Relaxed structures from a DFT study of these cases:
- (cyclopentadienyl)tris(dimethylamido)zirconium adsorbed on amorphous SiO2 with 4.1 OH per nm²
- the reaction O-H* + ZrCp(NMe2)3 → O-Zr(C5H5)(NMe2)2* + HNMe2 (with further changes of bonds; ZrCp(NMe2)3 = (cyclopentadienyl)tris(dimethylamido)zirconium) on amorphous SiO2 with 4.1 OH per nm²
- the reaction O-H* + ZrCp(NMe2)3 → O-Zr(NMe2)3* + CpH (ZrCp(NMe2)3 = (cyclopentadienyl)tris(dimethylamido)zirconium) on amorphous SiO2 with 4.1 OH per nm²

They can include metastable forms and reference structures, such as a clean host or a free molecule. Learned potentials proposed many of the starting structures, and made any amorphous part.

A slab (C9H28N2O60Si29Zr), relaxed in r2SCAN+rVV10 with the first 34 atoms held:
129
Lattice="12.0481 0 0 -0.1842 12.0409 0 0 0 32.5" pbc="T T F"
H 6.495 8.504 6
H 1.397 2.37 6.221
H 5.891 4.253 6.189
H 11.44 11.547 6.236
O 0.269 11.59 6.618
O 0.771 2.226 6.933
O 8.161 3.645 7.092
H 10.634 4.226 7.212
Si 6.606 3.958 7.436
Si 6.571 8.685 7.449
Si 0.771 0.764 7.654
O 7.192 10.182 7.744
H 2.94 4.14 7.884
Si 9.444 3.98 8.027
O 5.941 2.668 8.148
O 7.549 7.546 8.092
O 5.076 8.57 8.086
O 2.237 0.405 8.21
O 6.488 5.182 8.481
O 9.145 0.083 8.704
O 11.695 0.874 8.784
O 9.067 5.368 8.81
O 3.884 10.753 8.875
O 9.703 2.679 8.951
Si 7.654 6.183 8.968
Si 7.948 10.878 9.001
Si 3.326 0.06 9.347
Si 10.2 1.178 9.301
Si 4.285 9.267 9.312
O 8.806 9.659 9.647
O 2.968 8.441 9.835
O 6.863 11.426 10.101
O 5.329 9.28 10.562
O 2.308 11.819 10.685
Si 3.02 4.299 9.326
O 3.021 5.893 9.463
O 4.47 1.164 9.662
Si 5.364 2.514 9.668
O 4.385 3.747 9.989
O 1.808 3.585 10.134
O 7.312 6.417 10.534
Si 2.848 7.021 10.576
O 6.524 2.614 10.809
O 10.35 1.099 10.899
Si 9.187 9.466 11.219
O 1.405 6.784 11.273
O 11.722 3.294 11.517
O 10.669 9.991 11.522
Si 1.288 3.318 11.645
O 4.129 7.036 11.585
O 8.991 7.953 11.706
Si 7.107 11.496 11.705
O 9.034 3.191 11.758
Si 10.447 2.382 11.892
Si 4.965 8.402 11.915
O 7.975 0.863 12.036
Si 7.61 2.435 12.002
Si 7.655 7.068 11.969
Si 1.993 0.277 12.133
O 8.165 10.355 12.109
O 1.926 1.913 12.203
O 0.322 11.773 12.366
O 6.407 7.989 12.499
O 1.7 4.569 12.623
Si 1.168 6.121 12.744
O 5.862 11.353 12.733
Si 11.421 10.563 12.83
O 3.987 9.272 12.863
O 7.944 6.028 13.159
O 11.723 6.145 13.346
O 2.738 11.626 13.278
O 10.727 1.847 13.378
O 0.225 9.316 13.395
O 7.128 2.756 13.514
O 1.979 7.171 13.704
O 10.382 11.24 13.902
Si 3.354 10.276 13.962
Si 1.158 8.42 14.386
Si 5.945 11.293 14.383
Si 10.328 0.726 14.465
H 2.367 2.718 14.463
H 7.97 10.343 14.456
Si 8.314 6.405 14.718
O 9.738 7.197 14.706
O 8.778 0.978 14.833
Si 7.408 1.874 14.873
Si 11.206 6.5 14.896
O 2.277 9.484 14.893
O 7.101 10.257 14.867
O 4.544 10.731 14.946
O 6.256 0.739 14.979
H 7.006 8.194 15.15
H 0.801 3.107 15.181
C 1.888 3.077 15.377
O 7.15 7.276 15.415
O 0.168 7.709 15.449
H 2.192 4.117 15.55
O 8.532 5.041 15.578
O 11.261 0.968 15.751
H 4.134 1.68 15.829
H 9.526 4.949 15.757
O 11.116 5.219 15.809
H 7.688 3.724 16.02
O 7.329 2.812 16.167
N 2.222 2.228 16.519
C 3.653 2.123 16.707
H 4.101 3.112 16.861
H 11.501 4.142 16.889
Zr 0.447 1.568 17.157
H 0.018 10.498 17.41
H 9.603 2.815 17.539
H 3.885 1.502 17.571
N 11.577 3.549 17.78
H 2.488 11.457 17.81
C 0.286 11.294 18.091
C 10.178 3.423 18.241
H 9.71 4.41 18.292
H 1.334 4.495 18.308
C 1.59 11.808 18.298
C 0.318 4.398 18.692
H 11.918 5.394 18.754
H 10.367 11.903 18.932
C 11.438 12.037 18.891
C 1.686 0.82 19.24
H 10.144 2.961 19.228
C 0.327 0.968 19.6
H 2.507 1.422 19.598
H 0.353 3.958 19.689
H 11.979 1.681 20.307

A slab (H12O60Si29), relaxed in r2SCAN+rVV10 with the first 34 atoms held:
101
Lattice="12.0481 0 0 -0.1842 12.0409 0 0 0 32.5" pbc="T T F"
H 6.495 8.504 6
H 1.397 2.37 6.221
H 5.891 4.253 6.189
H 11.44 11.547 6.236
O 0.269 11.59 6.618
O 0.771 2.226 6.933
O 8.161 3.645 7.092
H 10.634 4.226 7.212
Si 6.606 3.958 7.436
Si 6.571 8.685 7.449
Si 0.771 0.764 7.654
O 7.192 10.182 7.744
H 2.94 4.14 7.884
Si 9.444 3.98 8.027
O 5.941 2.668 8.148
O 7.549 7.546 8.092
O 5.076 8.57 8.086
O 2.237 0.405 8.21
O 6.488 5.182 8.481
O 9.145 0.083 8.704
O 11.695 0.874 8.784
O 9.067 5.368 8.81
O 3.884 10.753 8.875
O 9.703 2.679 8.951
Si 7.654 6.183 8.968
Si 7.948 10.878 9
Si 3.326 0.06 9.346
Si 10.2 1.178 9.301
Si 4.285 9.267 9.312
O 8.806 9.659 9.647
O 2.968 8.441 9.835
O 6.863 11.426 10.101
O 5.329 9.28 10.562
O 2.308 11.819 10.685
Si 3.017 4.297 9.329
O 3.011 5.893 9.458
O 4.47 1.166 9.662
Si 5.366 2.517 9.669
O 4.386 3.751 9.986
O 1.812 3.591 10.155
O 7.337 6.406 10.545
Si 2.847 7.02 10.572
O 6.53 2.636 10.807
O 10.36 1.095 10.9
Si 9.19 9.475 11.218
O 1.403 6.781 11.276
O 11.738 3.277 11.548
O 10.68 9.991 11.497
O 4.128 7.031 11.58
Si 1.305 3.308 11.669
O 9 7.963 11.724
Si 7.109 11.502 11.704
O 9.056 3.192 11.753
Si 10.459 2.366 11.906
Si 4.959 8.402 11.91
O 7.98 0.873 12.006
Si 7.625 2.445 11.991
Si 7.657 7.082 11.974
Si 2.008 0.279 12.14
O 8.172 10.367 12.104
O 1.952 1.913 12.22
O 0.331 11.782 12.357
O 6.406 7.998 12.478
O 1.695 4.568 12.648
Si 1.17 6.115 12.742
O 5.863 11.374 12.732
Si 11.443 10.558 12.801
O 3.98 9.264 12.857
O 7.928 6.082 13.215
O 11.707 6.133 13.343
O 0.257 9.304 13.339
O 2.751 11.615 13.271
O 10.72 1.828 13.399
O 7.176 2.766 13.512
O 1.966 7.156 13.718
O 10.402 11.2 13.889
Si 3.365 10.274 13.961
Si 1.17 8.436 14.367
Si 5.93 11.349 14.384
Si 10.32 0.68 14.454
H 8.03 10.663 14.645
O 8.74 0.843 14.747
Si 8.166 6.58 14.758
O 9.708 7.078 14.842
Si 7.442 1.849 14.853
Si 11.215 6.532 14.868
O 2.286 9.481 14.886
O 7.141 10.373 14.879
O 4.565 10.713 14.936
O 6.215 0.8 14.964
H 7.165 8.647 15.065
O 7.163 7.701 15.299
O 0.136 7.748 15.41
O 11.243 0.962 15.751
H 11.972 4.63 15.837
O 11.24 5.248 15.845
O 7.899 5.324 15.771
H 7.743 3.707 15.986
O 7.541 2.762 16.151
H 11.149 0.41 16.528
H 7.473 5.622 16.581

A slab (C6H29N3O60Si29Zr), relaxed in r2SCAN+rVV10 with the first 34 atoms held:
128
Lattice="12.0481 0 0 -0.1842 12.0409 0 0 0 32.5" pbc="T T F"
H 6.495 8.504 6
H 1.397 2.37 6.221
H 5.891 4.253 6.189
H 11.44 11.547 6.236
O 0.269 11.59 6.618
O 0.771 2.226 6.933
O 8.161 3.645 7.092
H 10.634 4.226 7.212
Si 6.606 3.958 7.436
Si 6.571 8.685 7.449
Si 0.771 0.764 7.654
O 7.192 10.182 7.744
H 2.94 4.14 7.884
Si 9.444 3.98 8.027
O 5.941 2.668 8.148
O 7.549 7.546 8.092
O 5.076 8.57 8.086
O 2.237 0.405 8.21
O 6.488 5.182 8.481
O 9.145 0.083 8.704
O 11.695 0.874 8.784
O 9.067 5.368 8.81
O 3.884 10.753 8.875
O 9.703 2.679 8.951
Si 7.654 6.183 8.968
Si 7.948 10.878 9
Si 3.326 0.06 9.346
Si 10.2 1.178 9.301
Si 4.285 9.267 9.312
O 8.806 9.659 9.647
O 2.968 8.441 9.835
O 6.863 11.426 10.101
O 5.329 9.28 10.562
O 2.308 11.819 10.685
Si 3.02 4.296 9.328
O 3.015 5.892 9.461
O 4.469 1.166 9.661
Si 5.367 2.515 9.67
O 4.389 3.75 9.989
O 1.813 3.588 10.146
O 7.335 6.406 10.543
Si 2.844 7.021 10.571
O 6.528 2.625 10.81
O 10.358 1.091 10.9
Si 9.188 9.478 11.22
O 1.391 6.788 11.259
O 11.729 3.279 11.524
O 10.673 9.999 11.513
O 4.119 7.033 11.587
O 9.052 3.191 11.742
Si 1.293 3.308 11.655
O 9.004 7.963 11.719
Si 7.105 11.503 11.706
Si 10.454 2.369 11.898
Si 4.96 8.401 11.911
O 7.984 0.868 12.017
Si 7.625 2.44 11.996
Si 7.663 7.081 11.97
Si 2.002 0.278 12.138
O 8.16 10.359 12.104
O 1.939 1.913 12.21
O 0.326 11.782 12.364
O 6.404 7.986 12.477
O 1.672 4.575 12.629
Si 1.15 6.124 12.724
O 5.855 11.379 12.729
Si 11.425 10.573 12.82
O 3.989 9.265 12.865
O 7.952 6.078 13.202
H 4.806 4.206 13.269
O 11.692 6.142 13.335
O 2.747 11.614 13.269
O 10.722 1.848 13.395
O 0.225 9.318 13.381
O 7.181 2.777 13.51
O 1.95 7.166 13.697
O 10.381 11.231 13.895
Si 3.368 10.277 13.964
H 3.721 5.339 14.108
C 4.628 4.735 14.218
H 3.686 2.211 14.289
H 5.457 5.444 14.351
Si 1.163 8.438 14.375
Si 5.931 11.367 14.382
Si 10.319 0.715 14.466
H 8.031 10.691 14.678
O 8.751 0.9 14.793
Si 8.176 6.551 14.761
Si 7.439 1.899 14.89
Si 11.227 6.513 14.875
O 9.715 7.04 14.883
O 2.291 9.476 14.886
O 7.138 10.386 14.88
O 4.563 10.732 14.938
O 6.22 0.819 14.953
H 7.183 8.617 15.022
H 2.513 3.282 15.066
C 3.509 2.826 15.183
N 4.536 3.824 15.343
O 7.163 7.675 15.263
O 0.151 7.721 15.425
O 11.275 0.989 15.743
H 8.269 4.413 15.652
O 11.259 5.202 15.821
O 7.859 5.297 15.755
H -0.023 4.627 15.853
H 3.485 2.164 16.051
O 7.516 2.861 16.134
H 3.769 6.55 16.37
H 11.135 0.495 16.551
H 4.894 7.91 16.567
Zr 5.927 4.209 16.762
C 4.469 7.024 17.062
H 5.889 1.276 17.461
N 5.498 6.089 17.457
H 3.894 7.377 17.932
H 6.961 7.557 17.897
C 6.467 6.686 18.35
C 5.502 1.653 18.409
N 5.361 3.098 18.383
H 4.533 1.165 18.592
H 7.251 5.964 18.615
H 6.186 1.327 19.207
H 6.003 7.011 19.294
C 4.818 3.582 19.636
H 4.713 4.666 19.612
H 3.827 3.147 19.832
H 5.461 3.309 20.486

A slab (C6H29N3O60Si29Zr), relaxed in r2SCAN+rVV10 with the first 34 atoms held:
128
Lattice="12.0481 0 0 -0.1842 12.0409 0 0 0 32.5" pbc="T T F"
H 6.495 8.504 6
H 1.397 2.37 6.221
H 5.891 4.253 6.189
H 11.44 11.547 6.236
O 0.269 11.59 6.618
O 0.771 2.226 6.933
O 8.161 3.645 7.092
H 10.634 4.226 7.212
Si 6.606 3.958 7.436
Si 6.571 8.685 7.449
Si 0.771 0.764 7.654
O 7.192 10.182 7.744
H 2.94 4.14 7.884
Si 9.444 3.98 8.027
O 5.941 2.668 8.148
O 7.549 7.546 8.092
O 5.076 8.57 8.086
O 2.237 0.405 8.21
O 6.488 5.182 8.481
O 9.145 0.083 8.704
O 11.695 0.874 8.784
O 9.067 5.368 8.81
O 3.884 10.753 8.875
O 9.703 2.679 8.951
Si 7.654 6.183 8.968
Si 7.948 10.878 9
Si 3.326 0.06 9.346
Si 10.2 1.178 9.301
Si 4.285 9.267 9.312
O 8.806 9.659 9.647
O 2.968 8.441 9.835
O 6.863 11.426 10.101
O 5.329 9.28 10.562
O 2.308 11.819 10.685
Si 3.021 4.295 9.328
O 3.016 5.891 9.461
O 4.47 1.166 9.661
Si 5.367 2.515 9.67
O 4.389 3.75 9.99
O 1.813 3.587 10.146
O 7.335 6.406 10.543
Si 2.844 7.021 10.57
O 6.529 2.625 10.809
O 10.358 1.091 10.9
Si 9.188 9.478 11.22
O 1.391 6.788 11.259
O 11.73 3.279 11.526
O 10.673 9.998 11.514
O 4.12 7.033 11.586
O 9.052 3.191 11.743
Si 1.295 3.308 11.656
O 9.004 7.963 11.719
Si 7.106 11.503 11.705
Si 10.455 2.369 11.899
Si 4.96 8.401 11.911
O 7.985 0.869 12.017
Si 7.625 2.44 11.996
Si 7.664 7.08 11.97
Si 2.003 0.278 12.139
O 8.16 10.359 12.104
O 1.94 1.913 12.211
O 0.327 11.781 12.365
O 6.405 7.986 12.477
O 1.674 4.575 12.629
Si 1.152 6.123 12.724
O 5.855 11.381 12.728
Si 11.424 10.574 12.821
O 3.99 9.265 12.865
O 7.954 6.078 13.202
H 4.796 4.181 13.283
O 11.694 6.14 13.336
O 2.748 11.614 13.269
O 10.723 1.848 13.395
O 0.224 9.319 13.384
O 7.178 2.778 13.508
O 1.951 7.167 13.696
O 10.378 11.234 13.894
Si 3.37 10.277 13.965
H 3.725 5.338 14.107
C 4.626 4.725 14.224
H 3.664 2.205 14.34
H 5.463 5.426 14.346
Si 1.163 8.438 14.376
Si 5.932 11.368 14.381
Si 10.316 0.717 14.467
H 8.034 10.681 14.657
O 8.749 0.905 14.794
Si 8.178 6.553 14.76
Si 7.435 1.901 14.89
Si 11.228 6.512 14.876
O 9.718 7.043 14.88
O 2.292 9.475 14.886
O 7.141 10.388 14.876
O 4.565 10.731 14.938
O 6.217 0.82 14.953
H 7.184 8.62 15.02
H 2.5 3.3 15.095
C 3.492 2.838 15.222
O 7.166 7.678 15.262
N 4.526 3.832 15.363
O 0.153 7.719 15.425
O 11.27 0.987 15.746
H 8.267 4.415 15.651
H -0.03 4.618 15.842
O 11.259 5.202 15.822
O 7.863 5.301 15.756
H 3.462 2.195 16.102
O 7.511 2.866 16.131
H 3.779 6.58 16.358
H 11.093 0.53 16.569
H 4.911 7.932 16.563
Zr 5.928 4.223 16.767
C 4.478 7.049 17.055
H 5.881 1.304 17.474
N 5.499 6.106 17.451
H 3.901 7.403 17.922
H 6.976 7.559 17.894
C 6.472 6.694 18.346
C 5.518 1.683 18.43
N 5.381 3.128 18.404
H 4.552 1.2 18.636
H 7.248 5.963 18.613
H 6.219 1.355 19.212
H 6.01 7.024 19.288
H 4.753 4.702 19.636
C 4.862 3.619 19.665
H 3.876 3.182 19.884
H 5.523 3.354 20.503
